Relaxed structures: Pnma CsPbBr3(010) on I-42d CdSnP2(100)

2 cells of CsPbBr3(010) on 2 of CdSnP2(100), with [10-1] along [001]; the film is strained by +4.4% and −2.1% in the plane and −0.7% along its normal. The learned potential PET-MAD placed the film on the substrate, for up to three pairs of terminations. DFT then relaxed up to 6 Å on each side of the interface, with the rest of the substrate held and the rest of the film rigid, and the same atoms of each slab alone.

The interface (48 Br, 32 Cd, 16 Cs, 64 P, 16 Pb and 32 Sn atoms), relaxed in r2SCAN+rVV10:
208
Lattice="0 11.5636 0 -11.823 0 0 0 0 60.48" pbc="T T F"
P -7.944 8.161 7.137
P -2.032 8.161 7.137
P -9.5 9.686 7.215
P -3.588 9.686 7.215
Sn -8.384 0.091 8.596
Sn -2.473 0.091 8.596
Sn -11.76 8.886 8.605
Sn -5.849 8.886 8.605
Cd -8.512 6.327 8.815
Cd -2.601 6.327 8.815
Cd -6.423 2.183 9.01
Cd -0.512 2.183 9.01
P -10.181 1.321 10.004
P -4.269 1.321 10.004
P -7.417 4.334 10.033
P -1.505 4.334 10.033
P -10.515 7.211 10.062
P -4.603 7.211 10.062
P -7.273 10.14 10.271
P -1.362 10.14 10.271
Sn -8.922 2.884 11.531
Sn -3.011 2.884 11.531
Cd -8.908 8.645 11.544
Cd -2.996 8.645 11.544
Cd -11.722 0.061 11.64
Cd -5.81 0.061 11.64
Sn -5.928 5.75 11.568
Sn -0.017 5.75 11.568
P -7.436 1.445 13.043
P -1.524 1.445 13.043
P -10.345 4.336 12.996
P -4.434 4.336 12.996
P -7.343 7.227 13.043
P -1.431 7.227 13.043
P -10.345 10.118 13.089
P -4.434 10.118 13.089
Sn -8.867 0 14.521
Sn -2.956 0 14.521
Cd -5.912 2.891 14.521
Cd 0 2.891 14.521
Cd -8.867 5.782 14.521
Cd -2.956 5.782 14.521
Sn -5.912 8.673 14.521
Sn 0 8.673 14.521
P -10.299 1.445 15.998
P -4.387 1.445 15.998
P -7.389 4.336 16.045
P -1.478 4.336 16.045
P -10.392 7.227 15.998
P -4.48 7.227 15.998
P -7.389 10.118 15.952
P -1.478 10.118 15.952
Cd -5.912 0 17.476
Cd 0 0 17.476
Sn -8.867 2.891 17.476
Sn -2.956 2.891 17.476
Sn -5.912 5.782 17.476
Sn 0 5.782 17.476
Cd -8.867 8.673 17.476
Cd -2.956 8.673 17.476
P -10.345 4.336 18.908
P -4.434 4.336 18.908
P -7.436 1.445 18.954
P -1.524 1.445 18.954
P -7.343 7.227 18.954
P -1.431 7.227 18.954
P -10.345 10.118 19.001
P -4.434 10.118 19.001
Sn -8.867 0 20.432
Sn -2.956 0 20.432
Cd -5.912 2.891 20.432
Cd 0 2.891 20.432
Cd -8.867 5.782 20.432
Cd -2.956 5.782 20.432
Sn -5.912 8.673 20.432
Sn 0 8.673 20.432
P -10.299 1.445 21.91
P -4.387 1.445 21.91
P -10.392 7.227 21.91
P -4.48 7.227 21.91
P -7.389 10.118 21.863
P -1.478 10.118 21.863
P -7.389 4.336 21.956
P -1.478 4.336 21.956
Cd -5.912 0 23.388
Cd 0 0 23.388
Sn -8.867 2.891 23.388
Sn -2.956 2.891 23.388
Sn -5.912 5.782 23.388
Sn 0 5.782 23.388
Cd -8.867 8.673 23.388
Cd -2.956 8.673 23.388
P -10.345 4.336 24.819
P -4.434 4.336 24.819
P -7.436 1.445 24.866
P -1.524 1.445 24.866
P -7.343 7.227 24.866
P -1.431 7.227 24.866
P -10.345 10.118 24.912
P -4.434 10.118 24.912
Cd -8.988 5.884 26.264
Cd -3.122 5.932 26.288
Sn -8.83 11.506 26.335
Sn -2.906 11.504 26.323
Cd -11.792 2.872 26.371
Cd -5.893 2.873 26.398
Sn -5.855 8.642 26.402
Sn -11.785 8.667 26.363
P -1.623 4.407 27.583
P -7.487 4.461 27.659
P -10.167 1.429 27.81
P -4.293 1.351 27.81
P -10.525 7.108 27.882
P -7.416 10.037 27.864
P -1.45 10.09 27.851
P -4.513 7.206 28.018
Cd -0.225 0.371 29.112
Cd -6.03 0.14 29.196
Sn -8.95 3.133 29.226
Sn -3.071 3.105 29.159
Cd -8.72 8.274 29.226
Sn -0.519 5.91 29.275
Sn -6.312 5.903 29.372
Cd -2.555 8.252 29.364
P -6.748 2.31 30.378
P -0.909 2.415 30.481
P -5.171 3.841 30.632
P -11.133 3.942 30.619
Br -5.944 10.095 31.488
Br -1.666 9.595 31.602
Br -9.568 8.071 31.805
Br -9.852 0.568 32.236
Pb -6.807 7.083 32.4
Br -3.75 6.607 32.644
Pb -0.924 6.822 32.662
Pb -7.007 1.133 32.834
Pb -1.026 1.369 33.069
Br -7.661 4.467 33.077
Br -3.961 1.382 33.384
Br -0.976 4.073 34.077
Br -0.823 7.74 35.402
Cs -4.467 4.331 35.512
Br -6.821 7.388 35.502
Cs -3.794 9.974 35.591
Cs -9.471 10.228 35.661
Br -7.601 1.883 35.816
Br -0.719 0.383 35.923
Cs -9.719 4.838 35.922
Br -4.08 2.008 38.246
Br -0.483 4.302 38.193
Br -9.992 7.789 38.246
Br -6.395 10.084 38.193
Pb -7.034 1.417 38.628
Pb -1.123 1.414 38.627
Pb -7.035 7.196 38.627
Pb -1.123 7.199 38.628
Br -9.984 0.817 39.007
Br -4.072 6.599 39.007
Br -7.683 4.315 39.054
Br -1.771 10.097 39.054
Br -6.628 0.994 41.548
Br -1.505 1.865 41.548
Cs -10.271 3.843 41.546
Cs -4.552 4.032 41.546
Br -0.716 6.776 41.548
Br -7.417 7.647 41.548
Cs -4.359 9.625 41.546
Cs -10.463 9.814 41.546
Br -7.677 4.313 44.035
Br -1.766 10.095 44.035
Br -9.98 0.819 44.087
Br -4.069 6.601 44.087
Pb -7.031 1.417 44.469
Pb -1.119 1.414 44.468
Pb -7.031 7.195 44.468
Pb -1.12 7.199 44.469
Br -4.077 2.007 44.849
Br -9.988 7.789 44.849
Br -0.483 4.302 44.897
Br -6.394 10.084 44.897
Br -0.735 0.963 47.388
Br -7.441 1.835 47.388
Cs -3.604 4.58 47.386
Cs -9.713 4.77 47.386
Br -6.646 6.745 47.388
Br -1.53 7.616 47.388
Cs -9.516 10.362 47.386
Cs -3.801 10.552 47.386
Br -0.524 4.339 49.873
Br -6.435 10.121 49.873
Br -4.065 1.971 49.956
Br -9.976 7.753 49.956
Pb -7.03 1.433 50.41
Pb -1.127 1.457 50.401
Pb -7.038 7.239 50.401
Pb -1.119 7.215 50.41
Br -9.978 0.923 50.696
Br -4.067 6.705 50.696
Br -7.576 4.341 50.76
Br -1.664 10.123 50.76
Cs -10.348 4.092 52.946
Cs -4.436 9.874 52.946
Cs -4.352 3.987 52.975
Cs -10.263 9.769 52.975
Br -6.713 1.161 53.305
Br -1.386 1.817 53.294
Br -0.802 6.943 53.305
Br -7.298 7.599 53.294

The strained slab of Pnma CsPbBr3(010) alone (48 Br, 16 Cs and 16 Pb atoms), relaxed in r2SCAN+rVV10:
80
Lattice="0 11.5636 0 -11.823 0 0 0 0 34.56" pbc="T T F"
Br -7.515 4.377 6.928
Br -1.607 10.163 6.928
Br -9.922 1.067 7.136
Pb -6.987 1.514 7.234
Pb -1.045 1.468 7.237
Br -4.005 6.86 7.152
Pb -6.953 7.25 7.238
Pb -1.071 7.3 7.225
Br -4.014 1.794 7.737
Br -9.921 7.581 7.716
Br -0.78 4.376 7.832
Br -6.689 10.153 7.852
Br -0.769 0.986 10.024
Br -7.314 1.879 10.029
Cs -9.738 4.629 9.955
Cs -3.7 4.568 10.036
Br -6.684 6.756 10.026
Br -1.371 7.66 10.026
Cs -9.624 10.345 10.033
Cs -3.814 10.399 9.965
Br -4.059 2.006 12.606
Br -0.462 4.301 12.553
Br -9.971 7.788 12.606
Br -6.374 10.082 12.553
Pb -7.013 1.416 12.988
Pb -1.102 1.412 12.987
Pb -7.014 7.194 12.987
Pb -1.102 7.198 12.988
Br -9.963 0.816 13.367
Br -7.662 4.313 13.414
Br -4.051 6.598 13.367
Br -1.75 10.095 13.414
Br -6.607 0.993 15.908
Br -1.484 1.864 15.908
Cs -10.249 3.842 15.906
Cs -4.531 4.031 15.906
Br -0.695 6.774 15.908
Br -7.396 7.645 15.908
Cs -4.338 9.623 15.906
Cs -10.442 9.813 15.906
Br -9.959 0.818 18.447
Br -7.656 4.311 18.395
Br -4.048 6.6 18.447
Br -1.745 10.093 18.395
Pb -7.01 1.415 18.829
Pb -1.098 1.412 18.828
Pb -7.01 7.194 18.828
Pb -1.099 7.197 18.829
Br -4.056 2.006 19.209
Br -9.967 7.788 19.209
Br -0.461 4.3 19.257
Br -6.373 10.082 19.257
Br -0.714 0.962 21.748
Br -7.42 1.833 21.748
Cs -3.583 4.578 21.746
Cs -9.691 4.769 21.745
Br -6.625 6.744 21.748
Br -1.509 7.615 21.748
Cs -9.495 10.36 21.746
Cs -3.78 10.55 21.745
Br -0.503 4.337 24.233
Br -6.414 10.119 24.233
Br -4.044 1.969 24.316
Br -9.955 7.751 24.316
Pb -7.009 1.431 24.77
Pb -1.106 1.456 24.761
Pb -7.017 7.237 24.761
Pb -1.098 7.213 24.77
Br -9.957 0.921 25.055
Br -7.555 4.34 25.119
Br -4.046 6.703 25.055
Br -1.643 10.121 25.119
Cs -4.331 3.985 27.335
Cs -10.326 4.091 27.306
Cs -10.242 9.767 27.335
Cs -4.415 9.872 27.306
Br -6.692 1.159 27.664
Br -1.365 1.815 27.654
Br -0.781 6.941 27.664
Br -7.276 7.597 27.654

The interface (48 Br, 32 Cd, 16 Cs, 64 P, 16 Pb and 32 Sn atoms), relaxed in r2SCAN+rVV10:
208
Lattice="0 11.5636 0 -11.823 0 0 0 0 60.48" pbc="T T F"
P -7.944 8.161 7.376
P -2.032 8.161 7.376
P -9.5 9.686 7.454
P -3.588 9.686 7.454
Sn -8.384 0.091 8.835
Sn -2.473 0.091 8.835
Sn -11.76 8.886 8.844
Sn -5.849 8.886 8.844
Cd -8.512 6.327 9.054
Cd -2.601 6.327 9.054
Cd -6.423 2.183 9.249
Cd -0.512 2.183 9.249
P -10.181 1.321 10.243
P -4.269 1.321 10.243
P -7.417 4.334 10.272
P -1.505 4.334 10.272
P -10.515 7.211 10.301
P -4.603 7.211 10.301
P -7.273 10.14 10.51
P -1.362 10.14 10.51
Sn -8.922 2.884 11.77
Sn -3.011 2.884 11.77
Sn -5.928 5.75 11.807
Sn -0.017 5.75 11.807
Cd -8.908 8.645 11.783
Cd -2.996 8.645 11.783
Cd -11.722 0.061 11.879
Cd -5.81 0.061 11.879
P -10.345 4.336 13.235
P -4.434 4.336 13.235
P -7.436 1.445 13.282
P -1.524 1.445 13.282
P -7.343 7.227 13.282
P -1.431 7.227 13.282
P -10.345 10.118 13.328
P -4.434 10.118 13.328
Sn -8.867 0 14.76
Sn -2.956 0 14.76
Cd -5.912 2.891 14.76
Cd 0 2.891 14.76
Cd -8.867 5.782 14.76
Cd -2.956 5.782 14.76
Sn -5.912 8.673 14.76
Sn 0 8.673 14.76
P -10.299 1.445 16.237
P -4.387 1.445 16.237
P -10.392 7.227 16.237
P -4.48 7.227 16.237
P -7.389 10.118 16.191
P -1.478 10.118 16.191
P -7.389 4.336 16.284
P -1.478 4.336 16.284
Cd -5.912 0 17.715
Cd 0 0 17.715
Sn -8.867 2.891 17.715
Sn -2.956 2.891 17.715
Sn -5.912 5.782 17.715
Sn 0 5.782 17.715
Cd -8.867 8.673 17.715
Cd -2.956 8.673 17.715
P -10.345 4.336 19.147
P -4.434 4.336 19.147
P -7.436 1.445 19.193
P -1.524 1.445 19.193
P -7.343 7.227 19.193
P -1.431 7.227 19.193
P -10.345 10.118 19.24
P -4.434 10.118 19.24
Sn -8.867 0 20.671
Sn -2.956 0 20.671
Cd -5.912 2.891 20.671
Cd 0 2.891 20.671
Cd -8.867 5.782 20.671
Cd -2.956 5.782 20.671
Sn -5.912 8.673 20.671
Sn 0 8.673 20.671
P -10.299 1.445 22.149
P -4.387 1.445 22.149
P -10.392 7.227 22.149
P -4.48 7.227 22.149
P -7.389 10.118 22.102
P -1.478 10.118 22.102
P -7.389 4.336 22.195
P -1.478 4.336 22.195
Cd -5.912 0 23.627
Cd 0 0 23.627
Sn -8.867 2.891 23.627
Sn -2.956 2.891 23.627
Sn -5.912 5.782 23.627
Sn 0 5.782 23.627
Cd -8.867 8.673 23.627
Cd -2.956 8.673 23.627
P -7.436 1.445 25.105
P -1.524 1.445 25.105
P -10.345 4.336 25.058
P -4.434 4.336 25.058
P -7.343 7.227 25.105
P -1.431 7.227 25.105
P -10.345 10.118 25.151
P -4.434 10.118 25.151
Cd -9.003 5.894 26.494
Cd -3.089 5.889 26.493
Cd -11.788 2.878 26.587
Cd -5.872 2.876 26.587
Sn -11.791 8.687 26.64
Sn -5.881 8.684 26.638
Sn -8.825 11.489 26.59
Sn -2.914 11.492 26.593
P -7.498 4.405 27.813
P -1.595 4.398 27.82
P -10.166 1.44 28.024
P -4.245 1.452 28.029
P -10.452 7.173 28.134
P -4.546 7.163 28.126
P -7.402 10.068 28.203
P -1.488 10.074 28.205
Cd -6.221 0.534 29.24
Cd -0.32 0.547 29.261
Sn -8.874 3.082 29.438
Sn -0.443 5.931 29.444
Sn -2.964 3.087 29.47
Sn -6.354 5.926 29.455
Cd -2.573 7.998 29.539
Cd -8.469 7.988 29.551
P -11.079 3.965 30.788
P -5.192 3.953 30.815
P -6.784 2.382 30.916
P -0.856 2.408 30.937
Br -3.724 8.122 32.086
Br -9.568 8.133 32.162
Br -9.806 0.9 32.423
Br -3.813 0.971 32.392
Cs -0.943 10.508 32.775
Cs -6.886 10.562 32.807
Cs -7.992 4.888 32.965
Cs -1.944 4.99 32.995
Br -10.807 4.576 35.079
Pb -9.996 1.647 35.228
Pb -4.082 1.634 35.225
Br -7.049 2.157 35.154
Br -1.127 7.933 35.236
Pb -10.039 7.48 35.364
Pb -4.083 7.515 35.379
Br -4.599 10.339 35.464
Br -1.142 1.191 35.696
Br -7.045 7.078 35.723
Br -9.585 10.323 35.898
Br -3.751 4.597 35.978
Br -4.57 1.295 38.246
Br -9.693 2.166 38.246
Cs -0.927 4.144 38.244
Cs -6.646 4.333 38.244
Br -10.482 7.077 38.246
Br -3.781 7.948 38.246
Cs -6.839 9.926 38.244
Cs -0.735 10.115 38.244
Br -3.521 4.614 40.733
Br -9.432 10.395 40.733
Br -1.218 1.12 40.785
Br -7.129 6.902 40.785
Pb -10.079 1.714 41.166
Pb -4.167 1.718 41.167
Pb -10.078 7.499 41.167
Pb -4.167 7.496 41.166
Br -7.121 2.308 41.547
Br -1.21 8.09 41.547
Br -10.716 4.603 41.595
Br -4.804 10.384 41.595
Br -10.463 1.264 44.086
Br -3.757 2.135 44.086
Cs -7.594 4.881 44.084
Cs -1.486 5.071 44.083
Br -4.552 7.046 44.086
Br -9.668 7.917 44.086
Cs -1.682 10.662 44.084
Cs -7.397 10.853 44.083
Br -7.118 2.308 46.624
Br -10.715 4.603 46.571
Br -1.206 8.09 46.624
Br -4.803 10.385 46.571
Pb -10.075 1.714 47.005
Pb -4.164 1.718 47.006
Pb -10.075 7.5 47.006
Pb -4.163 7.496 47.005
Br -1.214 1.118 47.385
Br -3.515 4.616 47.432
Br -7.126 6.9 47.385
Br -9.427 10.398 47.432
Br -4.482 1.256 49.984
Br -9.704 2.161 49.984
Cs -0.957 4.248 49.995
Cs -6.729 4.346 49.957
Br -10.393 7.037 49.984
Br -3.793 7.943 49.984
Cs -6.869 10.03 49.995
Cs -0.818 10.128 49.957
Br -3.788 4.548 52.157
Br -9.7 10.33 52.157
Br -1.156 1.312 52.256
Br -7.067 7.094 52.256
Pb -4.126 1.624 52.788
Pb -9.996 1.684 52.783
Pb -10.037 7.406 52.788
Pb -4.085 7.466 52.783
Br -7.062 2.123 52.908
Br -1.15 7.905 52.908
Br -10.598 4.54 53.067
Br -4.687 10.321 53.067

The strained slab of Pnma CsPbBr3(010) alone (48 Br, 16 Cs and 16 Pb atoms), relaxed in r2SCAN+rVV10:
80
Lattice="0 11.5636 0 -11.823 0 0 0 0 34.56" pbc="T T F"
Br -10.333 1.291 6.933
Br -3.828 1.939 6.921
Br -4.421 7.067 6.934
Br -9.741 7.737 6.923
Cs -7.366 4.913 7.312
Cs -1.443 10.687 7.315
Cs -1.584 4.768 7.357
Cs -7.491 10.562 7.356
Br -7.114 2.143 9.541
Br -10.56 4.57 9.465
Br -1.204 7.919 9.544
Br -4.651 10.349 9.471
Pb -10.08 1.678 9.835
Pb -4.168 1.687 9.829
Pb -10.079 7.473 9.83
Pb -4.169 7.456 9.835
Br -1.202 1.214 10.265
Br -7.114 6.995 10.267
Br -3.638 4.567 10.364
Br -9.55 10.353 10.363
Br -4.574 1.288 12.83
Br -9.697 2.158 12.829
Cs -0.931 4.137 12.827
Cs -6.65 4.326 12.828
Br -10.486 7.069 12.83
Br -3.785 7.94 12.829
Cs -6.843 9.918 12.827
Cs -0.739 10.107 12.828
Br -3.525 4.606 15.316
Br -9.436 10.388 15.316
Br -1.222 1.113 15.368
Br -7.133 6.895 15.368
Pb -10.083 1.707 15.749
Pb -4.171 7.489 15.749
Pb -4.171 1.71 15.75
Pb -10.082 7.492 15.75
Br -7.125 2.301 16.131
Br -1.214 8.082 16.131
Br -10.72 4.595 16.178
Br -4.808 10.377 16.178
Br -10.467 1.257 18.669
Br -3.761 2.128 18.67
Cs -7.598 4.873 18.668
Cs -1.49 5.064 18.667
Br -4.556 7.039 18.669
Br -9.672 7.91 18.67
Cs -1.686 10.655 18.668
Cs -7.401 10.846 18.667
Br -7.122 2.301 21.208
Br -10.719 4.596 21.155
Br -1.21 8.083 21.208
Br -4.807 10.377 21.155
Pb -10.079 1.707 21.589
Pb -4.168 1.711 21.59
Pb -10.079 7.493 21.59
Pb -4.167 7.489 21.589
Br -1.218 1.111 21.969
Br -3.519 4.608 22.016
Br -7.13 6.893 21.969
Br -9.431 10.39 22.016
Cs -6.733 4.338 24.541
Cs -0.822 10.12 24.541
Br -4.486 1.248 24.568
Br -9.708 2.154 24.568
Cs -0.961 4.24 24.578
Br -10.397 7.03 24.568
Br -3.796 7.936 24.568
Cs -6.872 10.022 24.578
Br -3.792 4.54 26.741
Br -9.704 10.322 26.741
Br -1.16 1.304 26.84
Br -7.071 7.086 26.84
Pb -4.13 1.617 27.371
Pb -10 1.677 27.367
Pb -10.041 7.398 27.371
Pb -4.089 7.458 27.367
Br -7.066 2.116 27.492
Br -1.154 7.897 27.492
Br -10.602 4.532 27.651
Br -4.691 10.314 27.651
